Relaxed surfaces of W3TeS5 (R3m)

Miller indices refer to the conventional cell with roughly a = 3.2 Å, c = 59.8 Å. A slab's termination, or an adsorbate's site, needn't be the most stable one. Unless it was free, the lattice is the bulk crystal's, which may come from another functional.

A (0001) slab (5 S, 1 Te and 3 W atoms), relaxed in r2SCAN with the first 3 atoms held:
9
Lattice="3.2382 0 0 -1.6191 2.8044 0 0 0 31.3556" pbc="T T F"
S 1.619 0.935 13.83
W 0 0 15.344
Te 1.619 0.935 17.291
S 0 0 7.367
W 1.619 0.935 8.907
S 0 0 10.447
S 0 0 20.901
W 1.619 0.935 22.443
S 0 0 23.982

A (11-20) slab (35 S, 7 Te and 21 W atoms), relaxed in r2SCAN:
63
Lattice="5.6087 0 0 1.8696 19.9957 0 0 0 24.4546" pbc="T T F"
Te 3.666 1.547 6.63
S 5.527 5.599 7.366
S 5.523 8.759 7.389
S 1.884 12.012 7.393
S 1.887 15.174 7.386
S 5.621 18.303 7.408
W 3.935 7.18 7.75
W 5.904 13.597 7.762
W 7.281 19.79 7.77
Te 0.941 2.081 8.542
W 2.665 0.014 8.765
W 0.973 7.169 8.951
W 2.939 13.598 8.963
S 2.722 5.561 9.056
S 2.723 8.773 9.079
S 4.688 11.989 9.076
S 4.689 15.206 9.075
S 2.886 18.348 9.128
Te 3.677 2.03 10.374
W 0.057 0.194 10.494
S 5.584 5.644 10.598
W 3.667 7.156 10.628
S 5.583 8.668 10.613
S 1.939 12.087 10.613
W 5.633 13.6 10.633
S 1.938 15.113 10.612
S 5.591 18.762 10.618
W 2.743 0.251 12.227
Te 0.863 2.182 12.227
S 2.775 5.593 12.227
W 0.924 7.15 12.227
S 2.769 8.71 12.227
S 4.737 12.04 12.227
W 2.892 13.601 12.227
S 4.738 15.163 12.227
S 2.776 18.743 12.227
W 3.667 7.156 13.826
S 5.583 8.668 13.841
S 1.939 12.087 13.841
W 5.633 13.6 13.821
S 1.938 15.113 13.842
S 5.591 18.762 13.836
S 5.584 5.644 13.857
W 0.057 0.194 13.96
Te 3.677 2.03 14.08
S 2.886 18.348 15.327
S 2.722 5.561 15.398
S 2.723 8.773 15.376
S 4.688 11.989 15.379
S 4.689 15.206 15.38
W 0.973 7.169 15.504
W 2.939 13.598 15.492
W 2.665 0.014 15.69
Te 0.941 2.081 15.913
W 3.935 7.18 16.705
W 5.904 13.597 16.693
W 7.281 19.79 16.685
S 5.621 18.303 17.046
S 5.527 5.599 17.089
S 5.523 8.759 17.065
S 1.884 12.012 17.062
S 1.887 15.174 17.068
Te 3.666 1.547 17.825

A (1 0 -1 22) slab (30 S, 6 Te and 18 W atoms), relaxed in r2SCAN with the first 22 atoms held:
54
Lattice="3.2382 0 0 0 28.6838 0 0 0 26.7242" pbc="T T F"
S 0 13.749 11.28
S 1.619 4.553 11.351
S 1.619 9.59 11.534
S 0 0.394 11.606
Te 0 23.879 11.589
W 1.619 12.004 11.734
W 0 21.181 11.682
W 0 2.808 11.805
S 1.619 19.455 12.116
S 1.619 15.76 13.235
S 0 6.564 13.306
S 0 11.601 13.489
Te 1.619 25.889 13.544
S 1.619 2.404 13.561
W 1.619 23.192 13.637
W 0 14.015 13.689
W 1.619 4.819 13.759
S 0 21.465 14.071
S 0 17.77 15.19
S 1.619 8.574 15.261
S 1.619 13.611 15.444
W 0 25.202 15.592
S 0 26.101 6.512
S 0 9.818 7.34
S 1.619 0.621 7.415
Te 0 19.245 7.531
W 1.619 8.206 7.992
S 1.619 15.106 7.982
W 0 27.622 7.987
W 0 16.734 8.296
S 1.619 11.762 9.345
S 0 2.594 9.409
Te 1.619 21.678 9.548
S 0 7.573 9.61
W 1.619 18.975 9.737
S 1.619 27.076 9.674
W 0 10.023 9.791
W 1.619 0.86 9.878
S 0 17.289 10.481
S 0 4.36 15.499
W 1.619 16.013 15.625
W 0 6.747 15.714
Te 0 27.988 15.913
S 1.619 23.462 15.984
S 1.619 19.703 17.218
S 0 15.575 17.371
S 1.619 6.29 17.495
W 1.619 8.604 17.521
W 0 17.97 17.581
W 1.619 26.854 17.724
S 0 25.174 18.064
S 0 10.092 18.272
S 1.619 17.595 19.308
Te 1.619 28.356 19.811

A (1 0 -1 13) slab (50 S, 10 Te and 30 W atoms), relaxed in r2SCAN with the first 30 atoms held:
90
Lattice="6.4764 0 0 -1.6191 23.3988 0 0 0 26.7225" pbc="T T F"
S 0 0.569 12.163
S 3.238 0.569 12.163
S 1.619 16.504 12.324
S 4.857 16.504 12.324
S 1.619 8.517 12.802
S 4.857 8.517 12.802
W 0 10.297 12.814
W 3.238 10.297 12.814
W 0 2.856 12.961
W 3.238 2.856 12.961
S 1.619 4.659 12.959
S 4.857 4.659 12.959
W 1.619 18.792 13.121
W 4.857 18.792 13.121
S 0 20.594 13.12
S 3.238 20.594 13.12
Te 0 12.932 13.401
Te 3.238 12.932 13.401
S 1.619 2.026 14.559
S 4.857 2.026 14.559
S 0 17.96 14.72
S 3.238 17.96 14.72
S 0 9.973 15.199
S 3.238 9.973 15.199
W 1.619 11.753 15.211
W 4.857 11.753 15.211
W 1.619 4.313 15.357
W 4.857 4.313 15.357
S 0 6.116 15.355
S 3.238 6.116 15.355
S 1.598 14.873 6.663
S 4.879 14.894 6.651
S 0 22.447 6.724
S 1.619 6.46 7.027
S 4.857 5.194 7.689
S 4.857 1.642 8.114
W 0.215 0.034 8.331
W 3.023 0.034 8.331
S 1.619 1.929 8.253
Te -0.019 9.463 8.279
Te 3.257 9.463 8.279
S 3.238 17.67 8.314
S 0 17.849 8.325
W -0.222 6.868 8.428
W 3.46 6.868 8.428
W 1.464 15.986 8.46
W 5.013 15.987 8.459
S 3.238 22.5 9.669
S 3.238 15.067 9.875
S 0 14.999 10.036
S 0 22.514 9.979
W 1.619 8.637 10.376
W 4.857 8.634 10.397
W 1.619 1.436 10.603
W 4.857 1.4 10.572
S -0.027 3.215 10.583
S 3.265 3.215 10.583
S 0.014 6.839 10.685
S 3.224 6.839 10.685
S 1.63 19.172 10.746
S 4.846 19.172 10.746
W 0 17.387 10.776
W 3.238 17.373 10.763
Te 1.619 11.309 10.863
Te 4.857 11.318 10.868
S 1.59 22.073 15.447
S 4.887 22.073 15.447
W 0 20.22 15.499
W 3.238 20.243 15.476
Te 1.619 14.364 16.191
Te 4.857 14.423 16.168
S 0.01 3.446 16.944
S 3.228 3.446 16.944
S 1.655 19.361 17.114
S 4.822 19.36 17.114
S 4.857 11.132 17.6
S 1.619 11.203 17.612
W -0.07 5.702 17.694
W 3.309 5.702 17.694
S 4.857 7.481 17.668
W -0.063 12.885 17.686
W 3.302 12.885 17.687
W 1.66 21.593 17.689
W 4.817 21.593 17.689
S 3.238 23.128 18.388
S 1.619 6.55 19.027
S 4.857 4.837 19.247
S 0 21.571 19.311
Te -0.17 13.855 20.068
Te 3.407 13.856 20.068
